Relaxed surfaces of CrGaB2O6 (R-3)

Miller indices refer to the conventional cell with roughly a = 4.6 Å, c = 14.2 Å. A slab's termination, or an adsorbate's site, needn't be the most stable one. Unless it was free, the lattice is the bulk crystal's, which may come from another functional.

A (10-14) slab (8 B, 4 Cr, 4 Ga and 24 O atoms, net moment 12 μB), relaxed in r2SCAN:
40
Lattice="4.5766 0 0 0 7.1044 0 0 0 23.8305" pbc="T T F"
O 0.826 2.664 7.163
O 3.86 6.2 7.182
O 1.387 0.045 7.828
O 3.277 3.566 7.835
B 4.563 0.022 7.852
B 0.097 3.54 7.88
Cr 2.377 5.372 8.004
Ga 2.237 1.845 8.069
O 3.891 0.956 8.675
O 0.73 4.449 8.747
O 2.986 5.649 9.812
O 1.605 2.081 9.87
Cr 4.554 1.193 10.571
B 2.296 2.992 10.635
O 3.669 2.991 10.588
Ga 0.029 4.746 10.553
O 0.909 6.529 10.573
B 2.282 6.536 10.608
O 2.966 0.306 11.408
O 1.613 3.892 11.408
O 0.675 1.472 12.422
O 3.899 5.058 12.423
O 3.196 2.373 13.243
B 4.569 2.372 13.196
B 0.007 5.933 13.223
Ga 2.259 0.619 13.277
Cr 2.311 4.171 13.259
O 1.379 5.939 13.258
O 0.683 3.283 13.96
O 3.879 6.819 14.018
O 1.558 0.915 15.083
O 2.974 4.408 15.155
Ga 0.051 3.519 15.761
Cr 4.487 7.097 15.827
B 2.191 1.825 15.95
O 3.588 1.798 15.996
O 0.901 5.319 16.003
B 2.302 5.343 15.979
O 3.005 6.268 16.649
O 1.463 2.7 16.667

A (01-12) slab (6 B, 3 Cr, 3 Ga and 18 O atoms, net moment 9 μB), relaxed in r2SCAN:
30
Lattice="4.5766 0 0 0 5.4339 0 0 0 26.7565" pbc="T T F"
O 3.404 3.652 8.344
B 0.095 3.661 8.737
O 0.93 4.812 8.957
O 0.776 2.489 9.13
Ga 0.1 0.824 9.935
Cr 2.288 3.529 9.867
O 3.018 1.689 10.494
O 3.785 4.56 10.742
O 0.971 1.197 11.609
B 2.351 1.171 11.6
O 1.328 3.914 11.666
B 4.534 3.934 11.701
O 2.996 0.633 12.682
O 3.856 3.302 12.722
Cr 0 1.579 13.378
Ga 2.288 4.296 13.378
O 0.721 5.291 14.034
O 1.581 2.526 14.075
O 3.606 1.961 15.147
B 0.042 4.658 15.056
O 3.248 4.678 15.09
B 2.225 1.988 15.156
O 0.792 4.033 16.015
O 1.558 1.469 16.263
Ga 4.477 2.335 16.822
Cr 2.288 5.064 16.89
O 3.8 0.669 17.627
O 3.647 3.78 17.8
B 4.482 4.931 18.02
O 1.173 4.941 18.413
